Relaxed structures from a DFT study of the reaction O-H* + O-InMe2* → (O)2InMe* + CH4 (later ligand exchange; following O-H* + InMe3 → O-InMe2* + CH4; the grafted In is bonded to one O of the surface) on amorphous SiO2 with 4.1 OH per nm²

They can include metastable forms and reference structures, such as a clean host or a free molecule. Learned potentials proposed many of the starting structures, and made any amorphous part.

A slab (CH13InO60Si29), relaxed in r2SCAN+rVV10 with the first 34 atoms held:
104
Lattice="12.0481 0 0 -0.1842 12.0409 0 0 0 27.5" pbc="T T F"
H 6.495 8.504 6
H 1.397 2.37 6.221
H 5.891 4.253 6.189
H 11.44 11.547 6.236
O 0.269 11.59 6.618
O 0.771 2.226 6.933
O 8.161 3.645 7.092
H 10.634 4.226 7.212
Si 6.606 3.958 7.436
Si 6.571 8.685 7.449
Si 0.771 0.764 7.654
O 7.192 10.182 7.744
H 2.94 4.14 7.884
Si 9.444 3.98 8.027
O 5.941 2.668 8.148
O 7.549 7.546 8.092
O 5.076 8.57 8.086
O 2.237 0.405 8.21
O 6.488 5.182 8.481
O 9.145 0.083 8.704
O 11.695 0.874 8.784
O 9.067 5.368 8.81
O 3.884 10.753 8.875
O 9.703 2.679 8.951
Si 7.654 6.183 8.968
Si 7.948 10.878 9
Si 3.326 0.06 9.346
Si 10.2 1.178 9.301
Si 4.285 9.267 9.312
O 8.806 9.659 9.647
O 2.968 8.441 9.835
O 6.863 11.426 10.101
O 5.329 9.28 10.562
O 2.308 11.819 10.685
Si 3.013 4.298 9.33
O 3.013 5.893 9.459
O 4.471 1.164 9.662
Si 5.361 2.517 9.665
O 4.383 3.748 9.988
O 1.808 3.589 10.154
O 7.329 6.415 10.539
Si 2.85 7.02 10.575
O 6.532 2.627 10.797
O 10.351 1.093 10.902
Si 9.192 9.47 11.217
O 1.409 6.783 11.278
O 10.676 10.002 11.498
O 11.736 3.268 11.555
O 4.136 7.029 11.577
Si 1.305 3.314 11.673
O 9 7.96 11.717
Si 7.107 11.495 11.704
O 9.049 3.185 11.771
Si 10.456 2.363 11.909
Si 4.965 8.398 11.911
O 7.971 0.867 12.026
Si 7.615 2.439 11.986
Si 7.66 7.073 11.976
Si 2.011 0.284 12.138
O 8.178 10.367 12.109
O 1.956 1.916 12.223
O 0.329 11.796 12.363
O 6.412 8 12.485
O 1.695 4.573 12.644
Si 1.168 6.121 12.749
O 5.863 11.353 12.73
Si 11.448 10.562 12.797
O 3.98 9.263 12.853
O 7.935 6.048 13.183
O 11.704 6.164 13.326
O 0.269 9.318 13.332
O 2.748 11.617 13.274
O 10.707 1.821 13.406
O 7.127 2.758 13.5
O 1.973 7.165 13.715
O 10.416 11.211 13.901
Si 3.362 10.268 13.958
Si 1.168 8.435 14.367
Si 5.936 11.302 14.381
Si 10.299 0.676 14.466
H 8.002 10.44 14.498
O 8.741 0.911 14.796
Si 7.4 1.843 14.833
Si 8.231 6.468 14.754
O 9.708 7.172 14.756
Si 11.2 6.555 14.857
O 2.28 9.49 14.888
O 7.123 10.302 14.869
O 4.557 10.703 14.94
O 6.216 0.759 14.964
H 7.07 8.403 15.099
O 7.124 7.47 15.35
O 0.132 7.766 15.41
O 8.256 5.154 15.677
O 11.279 5.275 15.808
O 11.082 0.935 15.865
H 7.402 3.78 15.884
H 11.991 0.642 15.951
O 7.472 2.816 16.112
In 9.78 4.278 16.705
H 9.934 2.009 18.029
C 9.886 3.029 18.401
H 8.982 3.173 18.988
H 10.773 3.269 18.982
